Relaxed structures from a DFT study of interstitial H near the interface of amorphous Al2O3 on amorphous SiO2

They can include metastable forms and reference structures, such as a clean host or a free molecule. Learned potentials proposed many of the starting structures, and made any amorphous part.

A periodic cell (Al104HO296Si70, charge +1), relaxed in HSE06:
471
Lattice="11 11 0 -11 11 0 0 0 24.3453" pbc="T T T"
Al -5.597 12.06 0.047
Al 2.47 2.852 0.061
Al 5.423 12.032 0.083
Al 2.506 13.819 0.055
O 0.921 2.028 0.226
O 3.86 8.964 0.23
O 0.932 13.032 0.249
Si -3.956 7.5 0.295
Si 7.014 7.462 0.251
O -7.059 8.941 0.256
O 3.03 17.108 0.33
Si -2.202 5.247 0.423
O 3.063 6.071 0.361
O -6.893 13.187 0.426
O 4.152 13.2 0.416
Si -2.228 16.201 0.389
O -8.827 10.621 0.64
Al -5.115 15.862 0.6
Al 5.913 15.887 0.608
Al -0.514 2.916 0.806
O 2.274 10.748 0.751
Al -0.507 13.889 0.842
Al -10.53 11.403 0.859
Al 0.564 11.441 0.999
O -3.451 15.406 1.148
O -1.329 1.426 1.241
O -3.432 4.424 1.153
O -5.017 6.612 1.205
O 5.978 6.578 1.19
Al -1.162 7.792 1.219
O 8.047 8.341 1.201
Al -1.186 18.79 1.153
O -2.926 8.359 1.262
O -1.235 12.377 1.376
O 1.771 8.188 1.537
Al -7.308 10.258 1.531
Al 3.737 10.181 1.588
O -1.537 17.073 1.604
O 1.8 19.154 1.556
O 2.554 3.51 1.732
O -1.541 6.098 1.665
O -5.857 11.259 1.676
O 5.134 11.256 1.716
O 2.572 14.443 1.749
Al 2.348 6.51 1.855
Al 2.373 17.499 1.866
Al -6.87 13.914 2.121
Al 4.177 13.895 2.115
O -5.639 15.114 2.088
O 5.364 15.139 2.091
O -0.147 3.587 2.392
O -0.154 14.595 2.42
O -0.498 8.536 2.613
O -10.507 10.9 2.594
Al -2.447 12.254 2.636
Al 8.53 12.277 2.559
O -0.513 19.51 2.557
O 0.565 10.894 2.705
O 1.159 5.596 2.792
Al 7.41 9.113 2.801
O -3.495 10.854 2.776
O 7.504 10.859 2.755
O 1.159 16.588 2.759
Al 1.198 20.258 2.846
Al -5.615 6.837 2.945
Al 5.354 6.848 2.913
O 5.801 8.509 2.937
Al -3.572 9.105 2.859
Al 1.237 9.221 2.906
Al -0.736 16.218 2.933
Al -3.915 4.158 2.994
Al -0.716 5.197 2.963
O -5.169 8.492 3.025
O -3.887 13.297 3.009
O 7.08 13.295 3.025
Al -3.931 15.16 2.976
Al 1.493 3.742 3.121
O -7.968 9.97 3.126
Al 1.514 14.788 3.081
O 3.597 6.595 3.206
O 3.051 9.899 3.178
Al -5.069 11.901 3.203
Al 5.935 11.877 3.239
O 3.619 17.572 3.203
O -6.608 12.994 3.602
O 4.353 12.999 3.622
O -2.288 4.441 3.682
O -2.314 15.451 3.713
O 1.599 2.061 3.905
O -4.693 5.645 3.929
O -4.711 16.657 3.899
Al 0.27 0.944 3.992
O 9.539 12.393 4.009
O -2.586 8.407 4.112
O 8.383 8.406 4.065
Al 0.216 11.86 4.098
O -1.505 12.343 4.136
O 1.434 13.152 4.114
O -0.803 6.259 4.344
Al -0.797 7.987 4.345
O -0.807 17.274 4.311
Al -0.817 19.013 4.306
O 2.72 4.139 4.38
O 2.702 15.146 4.379
O 0.976 8.552 4.527
O 0.963 19.588 4.48
Al -7.147 10.365 4.627
Al 3.851 10.33 4.676
O -5.442 10.902 4.655
O 5.541 10.87 4.671
Al 3.002 5.816 4.763
Al 3.041 16.815 4.763
Al -7.9 13.392 4.944
Al 3.13 13.403 4.987
H 0.524 13.852 5.148
Al -1.878 5.189 5.346
Al -1.898 16.243 5.333
Al -1.644 2.371 5.472
O -0.172 3.287 5.453
O -10.784 10.924 5.489
O -7.423 8.879 5.57
O 3.548 8.86 5.625
O 0.243 10.865 5.575
O -8.036 11.575 5.568
O 2.96 11.583 5.58
O -0.285 14.15 5.623
Al -1.949 13.178 5.652
Al -4.829 16.979 5.716
O 4.368 5.749 5.82
Al -4.799 5.973 5.763
Al -3.097 8.205 5.812
Al 7.864 8.237 5.77
O 4.393 16.738 5.818
Al 1.894 19.377 5.923
O -3.018 6.393 5.989
Al 1.873 8.356 5.99
O -3.042 17.412 5.978
O -2.664 3.668 6.065
O 1.984 6.619 6.143
O 6.08 7.764 6.13
O -2.973 10.016 6.134
O 7.961 10.05 6.095
Al -4.395 11.052 6.129
O 1.985 17.634 6.081
O -4.887 7.78 6.186
O -1.14 8.324 6.223
Al 6.497 11.054 6.223
O -3.924 12.731 6.22
O -2.493 14.755 6.249
O -1.185 19.344 6.171
Al 9.674 10.435 6.461
Al -1.253 10.315 6.584
Al -9.411 11.174 6.585
Al 1.628 11.161 6.649
O 6.537 12.698 6.58
O -7.485 13.977 6.64
O -0.717 5.477 6.736
O 3.454 14.037 6.669
O -0.69 16.523 6.694
Al -6.24 8.661 6.844
O 9.445 12.227 6.787
Al 4.723 8.565 6.888
O -1.474 12.122 6.936
O -4.942 15.563 6.918
Al -0.031 3.927 7.045
O 6.07 15.623 7.024
Al 4.306 4.559 7.243
O -5.365 10.147 7.233
Al -3.879 14.234 7.158
Al 7.074 14.194 7.16
Al -0.207 14.946 7.191
O -9.292 9.528 7.325
O 5.604 10.022 7.272
Al 4.314 15.581 7.268
O 1.722 9.522 7.385
Al -1.176 17.949 7.599
O 1.261 1.468 7.705
O 1.549 4.241 7.673
Al -1.175 6.897 7.652
O 1.429 15.231 7.692
O 1.281 12.452 7.765
Al 1.782 16.945 7.771
Al 1.839 5.951 7.855
Al 2.514 2.814 8.242
O 10.123 10.465 8.193
Al -0.5 1.31 8.348
O 3.545 5.857 8.345
O -0.794 10.379 8.314
Al 2.471 13.851 8.273
O 3.465 16.856 8.315
O -0.883 3.107 8.386
O 0.465 6.957 8.48
O -2.232 8.113 8.546
O 4.013 8.748 8.531
O -6.961 8.828 8.472
Al -0.457 12.251 8.453
O -0.936 14.056 8.516
O 0.449 17.963 8.452
O -2.226 19.097 8.54
O -2.303 5.689 8.738
O -2.318 16.644 8.756
O -3.726 14.26 8.949
O -6.751 14.567 8.925
Al -8.548 9.406 8.99
Al 2.454 9.393 9.049
Al 5.721 9.594 9.013
Al -5.256 9.652 8.982
O 7.331 14.305 8.954
O 4.221 14.614 8.962
Al 8.943 9.697 9.247
Al -2.042 4.044 9.343
Al -2.042 9.674 9.327
O -3.645 10.399 9.348
O 7.33 10.369 9.339
Al -3.277 6.988 9.392
Al -2.102 15.014 9.437
Al -3.243 17.974 9.429
O -4.782 7.936 9.588
O 6.234 7.897 9.63
O 5.067 11.098 9.735
O -5.908 11.156 9.715
Al 5.799 14.645 9.837
O 1.926 2.736 9.932
O -8.55 10.884 9.932
Al -5.24 14.617 9.868
O 2.447 10.869 9.996
O 1.906 13.739 9.97
Al 3.698 5.364 10.148
Al 3.672 16.335 10.117
O -0.161 1.024 10.176
O 1.764 5.461 10.173
O 1.732 16.45 10.205
Al 0.678 17.884 10.236
Al 0.684 6.884 10.26
O 1.904 8.213 10.32
O -0.142 11.995 10.264
O 1.895 19.223 10.261
O -5.411 16.27 10.397
O 5.584 16.297 10.354
Al 6.673 11.632 10.529
Al -4.308 11.647 10.553
O 9.535 9.868 10.849
Al -9.415 12.244 10.804
O -1.231 4.161 10.879
O -1.516 9.877 10.948
Al 1.607 12.246 10.866
O 8.299 12.218 10.909
O -2.689 12.25 10.941
O -1.291 15.153 10.96
O -3.242 6.732 11.118
O 4.01 6.881 11.132
Al -6.966 10.844 11.088
Al 4.04 10.833 11.135
O 5.91 13.404 11.108
O 3.985 17.878 11.068
Al -5.168 6.973 11.174
Al 5.865 6.96 11.237
O -0.702 7.262 11.163
Si 9.657 11.415 11.209
O -5.073 13.408 11.152
O -3.222 17.715 11.159
O -0.694 18.243 11.175
Al 1.518 3.956 11.272
Si -1.351 11.424 11.285
Al 1.517 14.964 11.314
Si 2.937 7.989 11.639
Si 2.925 18.991 11.582
O 3.326 4.149 11.68
O 3.325 15.158 11.691
O -7.316 9.33 11.825
O 3.689 9.329 11.897
O -5.194 10.911 11.948
O 5.812 10.922 11.961
O -7.923 11.976 12.049
Si -1.968 7.068 12.127
O 3.099 11.992 12.088
O 0.939 2.371 12.18
O -3.412 3.976 12.219
O 0.946 13.37 12.237
Si -1.945 18.074 12.162
Si -1.833 4.289 12.376
O -3.422 14.98 12.358
Si -1.842 15.299 12.472
O 0.907 4.962 12.59
Si 6.435 13.96 12.601
O 0.908 15.951 12.64
O -5.029 7.774 12.722
O 10.187 11.632 12.717
Si -4.575 13.944 12.662
O 1.992 18.378 12.725
O 1.996 7.372 12.772
O 6.017 7.756 12.799
O -0.84 11.658 12.794
O -1.746 5.751 13.027
O -2.459 8.233 13.123
O -1.736 16.774 13.089
O -2.429 19.254 13.149
Si -0.212 2.019 13.31
Si 3.688 4.011 13.284
O 5.318 14.872 13.33
Si 3.716 15.042 13.286
O -1.27 3.202 13.394
Si -0.2 13.034 13.374
O -5.715 14.84 13.371
Si -4.934 11.213 13.518
Si 6.099 11.249 13.522
O -4.164 12.655 13.549
O 6.863 12.693 13.512
O -1.244 14.227 13.485
Si 1.645 5.979 13.566
Si 1.659 17.004 13.565
Si -7.785 12.09 13.686
Si 3.251 12.123 13.724
Si -3.964 8.373 13.756
Si 7.078 8.406 13.815
O 3.068 5.299 14.04
O -7.915 13.672 13.989
O 3.127 13.708 14.018
O 3.095 16.339 14.034
O -4.154 9.966 14.128
O 6.888 10.011 14.135
O -6.38 11.477 14.18
O 4.662 11.517 14.207
O -8.905 11.192 14.405
O 2.141 11.214 14.446
O 0.173 1.775 14.848
O 0.705 6.408 14.776
O 0.72 17.466 14.768
O 0.2 12.765 14.906
O -4.041 7.595 15.166
O 7.022 7.72 15.277
Si -9.936 11.646 15.572
Si 1.066 11.596 15.597
O 0.203 10.336 16.063
O 0.209 21.42 16.13
Si 0.015 6.482 16.213
Si 0.047 17.505 16.216
O -1.156 5.38 16.408
O -1.17 16.446 16.403
O -0.623 7.947 16.467
O -0.518 18.986 16.53
Si -4.136 7.744 16.762
O -9.096 12.306 16.762
Si 6.871 7.8 16.879
O 1.838 12.171 16.868
O -3.874 9.335 17.102
Si -0.31 9.333 17.224
O 1.156 6.211 17.305
O -5.57 7.192 17.255
O 5.411 7.246 17.3
O 1.207 17.15 17.262
Si -0.232 20.379 17.284
O 7.125 9.365 17.351
O -3.171 6.66 17.467
O -2.885 12.146 17.535
O 8.197 12.118 17.578
O -3.182 17.676 17.553
Si -2.149 5.445 17.692
O 1.731 14.609 17.718
Si -2.126 16.478 17.719
O 1.676 3.669 17.801
O -2.792 3.942 17.86
O -7.799 8.145 17.879
O 3.204 8.28 17.935
Si -3.083 10.519 17.919
O -2.774 14.967 17.908
O -1.58 9.958 17.984
Si 1.902 2.121 18.136
O 9.493 9.923 18.087
Si 8.015 10.535 18.094
Si 1.929 13.088 18.168
Si 1.921 16.118 18.247
Si 1.857 5.188 18.316
O 3.415 5.636 18.312
Si -6.754 6.975 18.292
Si 4.21 7.065 18.334
O 3.485 16.535 18.257
O 0.747 9.085 18.404
O 0.87 20.198 18.435
Si -2.904 13.465 18.549
Si 8.05 13.468 18.533
O 3.386 12.89 18.841
O -7.672 12.946 18.881
O -1.293 5.956 18.973
Si -8.649 8.968 18.962
Si 2.213 8.957 19.009
O -1.196 17 18.95
O 0.803 1.436 19.144
O -7.929 10.374 19.211
O 6.572 13.246 19.183
O -3.913 10.603 19.306
O 0.862 12.559 19.292
O 2.716 10.418 19.406
O -4.277 13.233 19.405
O 7.377 10.752 19.58
O -1.734 13.376 19.688
O 1.179 16.174 19.694
O -1.896 2.415 19.791
O 1.092 5.248 19.752
O -6.29 7.156 19.851
O 4.686 7.223 19.887
Si -7.56 11.739 19.956
Si 3.435 11.728 19.969
Si 6.421 11.941 20.148
Si -4.532 11.818 20.174
Si -0.268 16.678 20.234
Si -0.38 5.695 20.278
O 2.271 8.005 20.319
O 4.94 11.364 20.264
O 2.365 19.093 20.327
O -6.081 11.659 20.503
Si 0.825 1.274 20.773
Si 0.947 12.333 20.906
O -1.191 15.633 21.029
O -1.278 4.645 21.115
Si -7.322 7.489 21.065
Si 3.617 7.51 21.084
Si -1.35 14.064 21.113
Si -1.309 3.059 21.168
O -8.62 12.008 21.17
O 2.544 12.256 21.247
O -0.167 6.869 21.335
O 0.035 17.778 21.345
O -0.107 0.135 21.416
O 0.241 2.641 21.375
O 0.283 11.005 21.544
O -3.85 11.691 21.609
O 6.738 12.415 21.633
O 0.097 13.513 21.595
O 3.367 6.239 22.02
O -6.657 8.657 21.969
O 4.221 8.732 21.955
O 3.361 17.227 21.997
O -1.103 19.894 22.075
O -1.137 9.019 22.25
O -2.499 13.802 22.215
O -2.144 2.585 22.463
Si -0.063 7.828 22.601
Si 10.047 10.4 22.59
Si 0.001 18.81 22.559
Si -0.668 10.464 22.734
O 8.583 11.02 22.819
Si -3.09 12.422 22.798
Si 7.798 12.423 22.824
O 1.443 8.36 22.872
O 1.475 19.406 22.86
O -1.84 11.465 23.147
O 2.537 4.01 23.172
O 2.548 15.006 23.192
Si 3.475 5.305 23.334
Si -6.057 9.249 23.308
Si 4.882 9.236 23.304
O -5.965 10.822 23.288
O 5.126 10.796 23.3
Si 3.478 16.31 23.326
O -5.967 15.835 23.501
O 5.038 15.875 23.518
O 6.251 8.396 23.583
O -4.656 8.498 23.637
O -3.096 6.324 23.899
O -3.098 17.292 23.867
O -0.558 7.293 24.045
O -0.517 18.299 24.006
O -0.237 21.332 24.044
O -4.026 12.687 24.081
O -1.131 4.237 24.223
O 0.09 10.202 24.186
O 6.999 12.691 24.199
O -1.19 15.136 24.211
Al -8.888 8.937 24.327
Al 1.936 9.117 24.326

A periodic cell (Al104HO296Si70, net moment 1 μB), relaxed in HSE06:
471
Lattice="11 11 0 -11 11 0 0 0 24.3453" pbc="T T T"
Al 2.387 8.407 0.031
Al -8.832 8.85 0.035
Al 2.495 2.915 0.131
Al -5.644 12.042 0.113
Al 5.429 11.971 0.109
Al 2.536 13.808 0.057
O 2.888 6.349 0.196
O 1.004 2.022 0.334
Si 7.145 7.427 0.263
Si -3.923 7.459 0.268
O 4.186 8.718 0.336
O -7.002 8.866 0.314
O 1.025 12.909 0.282
O 2.974 17.104 0.266
Si -2.154 5.207 0.41
Si -2.082 16.175 0.429
O 4.14 13.112 0.459
O -6.921 13.199 0.498
O 2.365 10.296 0.577
Al -4.984 15.834 0.576
Al 5.953 15.838 0.588
O -8.753 10.543 0.687
Al 0.847 11.194 0.741
Al -0.483 2.879 0.845
Al -0.472 13.788 0.815
Al -10.41 11.361 0.898
O -3.388 4.387 1.134
O -4.974 6.562 1.176
O 6.08 6.556 1.179
Al -1.166 7.796 1.21
O -2.927 8.342 1.246
O -1.546 12.525 1.189
O -3.332 15.379 1.157
Al -1.112 18.78 1.231
O -1.31 1.406 1.251
O 8.122 8.309 1.258
O -1.483 6.074 1.637
Al 3.823 10.034 1.577
Al -7.251 10.163 1.612
O 1.808 19.084 1.611
O 1.869 8.006 1.682
O 5.185 11.148 1.706
O -5.876 11.252 1.734
O 2.608 14.506 1.7
O -1.414 17.059 1.662
O 2.624 3.716 1.76
Al 2.383 6.326 1.925
Al 2.388 17.409 1.854
Al 4.174 13.893 2.147
O -5.554 15.12 2.055
O 5.41 15.088 2.067
Al -6.834 13.981 2.171
O -0.114 3.584 2.403
O -0.079 14.5 2.392
O 0.634 10.87 2.504
O -0.482 8.539 2.59
O -10.454 10.858 2.622
Al 8.555 12.241 2.561
Al -2.491 12.287 2.576
O -0.466 19.498 2.642
Al -3.593 9.128 2.836
Al 7.438 9.072 2.845
O 7.544 10.813 2.77
O -3.523 10.875 2.789
O 1.218 16.504 2.837
O 1.167 5.559 2.92
Al -5.581 6.81 2.906
Al 5.429 6.767 2.914
Al 1.263 9.19 2.867
Al -0.624 16.112 2.943
Al 1.263 20.212 2.937
Al -3.894 4.117 2.98
Al -0.709 5.186 2.982
O 5.842 8.436 2.983
O -5.185 8.482 2.951
O 7.112 13.255 3.013
Al -3.859 15.149 3.002
O -3.89 13.315 3.119
Al 1.561 14.638 3.112
O 3.672 17.495 3.123
Al 1.502 3.721 3.184
O 3.68 6.444 3.177
O -7.95 9.891 3.19
O 3.083 9.877 3.158
Al 5.954 11.835 3.228
Al -5.083 11.904 3.274
O 4.425 12.915 3.588
O -6.585 13.039 3.63
O -2.272 4.419 3.674
O -2.21 15.539 3.667
O 1.639 2.036 3.876
O -4.675 5.619 3.907
Al 0.311 11.856 3.926
O -4.662 16.593 3.919
Al 0.296 0.929 3.993
O -1.396 12.372 3.977
O 9.569 12.392 3.999
O 1.603 13.019 3.975
O -2.612 8.426 4.089
O -2.58 19.344 4.092
O -0.847 6.287 4.323
Al -0.812 8.015 4.332
O 2.895 15.018 4.259
O 2.74 4.102 4.429
O -0.578 17.255 4.414
Al -0.793 19.091 4.384
O 0.981 8.563 4.508
O 0.972 19.602 4.596
Al -7.158 10.282 4.715
Al 3.881 10.286 4.668
O 5.574 10.813 4.657
O -5.477 10.858 4.677
Al 3.073 16.703 4.654
Al 3.031 5.779 4.785
H 0.294 17.182 4.9
Al 3.173 13.324 4.959
Al -7.86 13.368 4.983
Al -1.897 5.21 5.337
Al -1.625 2.388 5.447
O -0.144 3.297 5.433
Al -1.6 13.346 5.44
O -0.248 14.454 5.419
Al -1.875 16.078 5.389
O 0.242 10.895 5.459
O -10.8 10.95 5.499
O -7.451 8.796 5.626
O 3.579 8.804 5.607
O 3.005 11.527 5.587
O -8.035 11.569 5.575
Al -4.811 5.958 5.741
Al -4.779 16.927 5.75
O 4.406 5.731 5.82
Al -3.14 8.227 5.797
Al 7.903 8.188 5.816
O 4.365 16.739 5.796
O 1.804 17.385 5.754
O -2.994 17.347 5.907
O -3.026 6.407 5.978
Al 1.884 8.353 5.964
O -2.728 14.581 5.987
O -2.652 3.674 6.053
O 1.995 6.613 6.123
O -3.039 10.047 6.115
O 7.981 10.032 6.078
Al 1.896 19.236 6.084
O -4.922 7.732 6.177
O 6.135 7.708 6.208
O -1.169 8.364 6.179
Al -4.526 11.015 6.234
Al 6.511 11.029 6.209
O -1.191 19.306 6.206
Al -1.309 10.404 6.454
Al 9.668 10.479 6.472
Al -9.416 11.191 6.595
Al 1.597 11.178 6.581
O -4.488 12.642 6.644
O 6.555 12.677 6.553
O 3.479 13.995 6.639
O -0.723 5.491 6.712
O -7.49 13.991 6.681
O -1.496 12.223 6.75
O 9.434 12.261 6.781
O -0.773 16.479 6.756
Al -6.32 8.494 6.937
Al 4.742 8.524 6.892
Al -0.036 3.94 7.033
O -4.916 15.596 7.015
O 6.064 15.594 6.969
Al 7.079 14.178 7.137
Al -0.008 14.962 7.073
Al -3.943 14.147 7.159
Al 4.31 15.561 7.237
Al 4.326 4.569 7.271
O 1.698 9.538 7.341
O -5.428 9.978 7.255
O 5.611 9.999 7.252
O -9.311 9.621 7.369
Al -1.193 6.917 7.618
O 1.238 1.509 7.693
O 1.533 4.26 7.68
O 1.252 12.501 7.677
O 1.555 15.324 7.687
Al 1.874 17.099 7.676
Al -1.22 17.892 7.685
Al 1.836 5.965 7.845
Al 2.495 2.832 8.243
O -0.882 10.482 8.191
O 10.088 10.498 8.2
Al 2.506 13.871 8.247
Al -0.508 1.336 8.35
O 3.539 5.895 8.328
Al -0.495 12.317 8.338
O 3.546 16.869 8.302
O -0.893 3.132 8.38
O -0.9 14.12 8.369
O 0.452 6.971 8.456
O -2.244 8.129 8.511
O 3.993 8.764 8.511
O 0.387 17.872 8.502
O -2.281 19.122 8.528
O -6.983 8.785 8.594
O -2.303 5.712 8.736
O -2.36 16.697 8.745
O 7.324 14.317 8.936
O 4.238 14.596 8.934
Al -8.591 9.373 9.001
Al 2.428 9.397 9.01
Al -5.312 9.625 9.004
Al 5.696 9.619 9.002
O -3.669 14.294 8.953
O -6.76 14.64 8.976
Al -2.085 9.721 9.225
Al 8.914 9.714 9.24
Al -2.054 4.064 9.335
O -3.695 10.401 9.319
O 7.304 10.395 9.327
Al -2.058 15.053 9.344
Al -3.261 7.015 9.41
Al -3.299 18.006 9.428
O -4.774 7.929 9.628
O 6.193 7.934 9.646
O -5.952 11.143 9.723
O 5.043 11.127 9.714
Al -5.188 14.655 9.848
Al 5.792 14.651 9.828
O 1.925 2.731 9.936
O 1.919 13.738 9.935
O -8.589 10.852 9.977
O 2.415 10.868 9.962
Al 3.711 5.343 10.12
Al 3.688 16.372 10.109
O -0.176 1.043 10.176
O 1.755 5.459 10.158
Al 0.673 6.881 10.237
O -0.177 12.041 10.168
Al 0.687 17.841 10.249
O 1.891 8.213 10.291
O 1.791 16.451 10.254
O 1.873 19.203 10.305
O -5.389 16.302 10.392
O 5.588 16.295 10.373
Al -4.348 11.65 10.521
Al 6.656 11.652 10.516
O -1.492 9.878 10.83
O 9.507 9.878 10.843
Al -9.424 12.238 10.809
Al 1.572 12.248 10.806
O -1.258 4.169 10.88
O -2.719 12.231 10.911
O 8.284 12.233 10.902
O -1.274 15.166 10.889
O -3.226 6.736 11.136
O 3.992 6.867 11.123
Al -7.002 10.822 11.097
Al 4.015 10.835 11.106
O -5.091 13.419 11.121
O 5.911 13.414 11.106
O 4.002 17.886 11.11
Al -5.152 6.974 11.211
Al 5.843 6.974 11.238
O -0.691 7.258 11.174
Si -1.362 11.423 11.195
Si 9.64 11.425 11.198
O -3.232 17.75 11.152
O -0.681 18.239 11.187
Al 1.523 3.958 11.266
Al 1.558 14.954 11.307
Si 2.922 7.984 11.609
Si 2.915 18.984 11.612
O 3.32 4.155 11.681
O 3.352 15.125 11.702
O -7.337 9.326 11.885
O 3.68 9.323 11.857
O -5.202 10.915 11.943
O 5.8 10.918 11.937
Si -1.954 7.076 12.141
O -7.924 11.984 12.065
O 3.08 11.981 12.066
Si -1.944 18.07 12.148
O 0.935 2.37 12.184
O -3.42 3.986 12.248
O 0.94 13.355 12.189
O -3.429 14.989 12.279
Si -1.84 4.297 12.382
Si -1.846 15.289 12.396
O 0.901 4.962 12.579
Si -4.58 13.961 12.62
Si 6.432 13.958 12.605
O 0.92 15.915 12.649
O -0.826 11.624 12.703
O 10.169 11.636 12.708
O 1.986 7.381 12.757
O -4.989 7.756 12.782
O 6.005 7.766 12.798
O 2 18.356 12.766
O -1.743 5.756 13.043
O -2.429 8.247 13.142
O -1.742 16.75 13.053
O -2.42 19.246 13.144
Si -0.221 2.017 13.303
Si 3.691 4.024 13.279
Si -0.22 13.004 13.305
O -5.708 14.862 13.349
Si 3.718 15.019 13.297
O -1.269 3.208 13.397
O -1.273 14.19 13.398
O 5.319 14.849 13.364
Si 1.635 5.986 13.548
Si -4.923 11.237 13.501
Si 6.09 11.239 13.496
O -4.16 12.683 13.52
O 6.86 12.679 13.501
Si 1.662 16.972 13.576
Si -7.77 12.104 13.696
Si 3.241 12.104 13.699
Si -3.927 8.405 13.792
Si 7.085 8.409 13.793
O 3.058 5.311 14.034
O -7.903 13.688 13.999
O 3.115 13.683 14.015
O -4.123 10.007 14.12
O 6.891 10.011 14.116
O 3.096 16.309 14.055
O -6.361 11.499 14.188
O 4.653 11.496 14.183
O -8.879 11.209 14.439
O 2.134 11.202 14.436
O 0.153 1.75 14.842
O 0.676 6.411 14.751
O 0.151 12.73 14.843
O 0.716 17.416 14.785
O -3.977 7.718 15.256
O 7.044 7.715 15.251
Si -9.952 11.631 15.574
Si 1.069 11.631 15.577
O 0.263 10.372 16.136
O 0.22 21.375 16.109
Si -0.003 6.511 16.19
Si 0.008 17.522 16.208
O -1.188 5.431 16.43
O -0.625 7.986 16.435
O -1.175 16.435 16.436
O -0.636 18.989 16.442
Si 6.875 7.822 16.842
O -9.187 12.286 16.811
O 1.85 12.321 16.785
Si -4.132 7.828 16.85
O 5.413 7.257 17.238
Si -0.288 9.338 17.244
Si -0.3 20.348 17.239
O 1.162 6.246 17.264
O -5.589 7.271 17.273
O -3.896 9.402 17.303
O 7.097 9.397 17.295
O 1.15 17.28 17.311
O -3.189 6.716 17.551
O -2.824 12.172 17.575
O 8.147 12.174 17.582
O -3.188 17.713 17.552
O 1.709 3.708 17.694
Si -2.146 5.511 17.741
O 1.707 14.734 17.69
Si -2.142 16.509 17.739
O -2.789 4.003 17.939
O -7.774 8.313 17.937
O 3.209 8.267 17.899
O -2.781 15.001 17.922
O -1.536 9.966 18.027
O 9.452 9.975 18.03
Si 1.884 2.179 18.127
Si -3.016 10.576 18.054
Si 7.967 10.574 18.051
Si 1.881 13.202 18.111
Si 1.876 5.21 18.247
O 3.437 5.644 18.264
Si -6.773 7.094 18.32
Si 4.229 7.067 18.281
Si 1.867 16.226 18.274
O 3.424 16.674 18.297
O 0.743 8.999 18.426
O 0.744 20.028 18.413
Si -2.964 13.509 18.553
Si 8.03 13.508 18.568
O -7.67 12.959 18.819
O 3.311 12.997 18.843
O -1.237 6.051 18.978
Si -8.78 8.976 19.003
Si 2.238 8.977 18.965
O -1.248 17.043 18.989
O 0.791 1.655 19.227
O 2.705 10.483 19.19
O 0.768 12.643 19.176
O -4.45 13.282 19.192
O 6.559 13.283 19.243
O -8.34 10.473 19.322
O -3.677 10.768 19.532
O 7.292 10.75 19.525
O 1.133 5.234 19.695
O 1.11 16.21 19.716
O -1.904 2.405 19.809
O 4.726 7.229 19.832
O -1.924 13.419 19.819
O -6.282 7.242 19.873
Si -7.626 11.771 19.919
Si 3.352 11.765 19.892
Si 6.362 11.936 20.14
Si -4.626 11.953 20.121
O -6.12 11.398 20.207
O 4.855 11.419 20.229
Si -0.312 5.724 20.264
O 2.364 8.124 20.337
Si -0.333 16.708 20.278
O 2.323 19.06 20.337
Si 0.867 1.374 20.837
Si 0.814 12.37 20.789
O -1.247 4.674 21.048
Si 3.684 7.509 21.046
Si -7.344 7.5 21.08
O -1.293 15.683 21.071
Si -1.387 3.105 21.187
O 2.392 12.154 21.161
O -8.541 12.253 21.192
Si -1.382 14.106 21.194
O -0.056 11.136 21.337
O 0 6.806 21.387
O -10.892 11.071 21.395
O -0.013 17.797 21.395
O 0.139 13.64 21.506
O 0.101 2.585 21.568
O -4.326 12.361 21.624
O 6.687 12.267 21.658
O 3.377 6.196 21.917
O 4.342 8.605 22.032
O -6.725 8.663 22.021
O 3.381 17.192 21.963
O -1.067 8.951 22.091
O -1.076 19.953 22.115
O -2.407 2.812 22.4
O -2.333 13.749 22.445
Si 0.015 7.854 22.6
Si -0.916 10.477 22.554
Si 10.174 10.465 22.58
Si 0.006 18.843 22.598
O -2.366 11.148 22.76
O 8.779 11.234 22.751
Si -3.263 12.481 22.811
Si 7.776 12.482 22.802
O 1.521 8.344 22.913
O 1.501 19.388 22.896
O 2.506 4.08 23.246
O 2.585 14.952 23.154
Si 3.442 5.374 23.301
Si 5.068 9.144 23.333
Si -6.042 9.208 23.342
O 5.145 10.712 23.341
O -5.927 10.78 23.345
Si 3.479 16.28 23.298
O 6.487 8.378 23.528
O 5.037 15.851 23.524
O -4.643 8.422 23.587
O -6.024 15.933 23.596
O -3.036 6.293 23.884
O -2.981 17.242 23.895
O -0.52 7.359 24.044
O -0.209 10.444 23.992
O -0.151 21.377 24.045
O -0.503 18.349 24.051
O -1.076 4.19 24.223
O -4.109 12.745 24.158
O 6.989 12.656 24.197
O -0.988 15.184 24.24
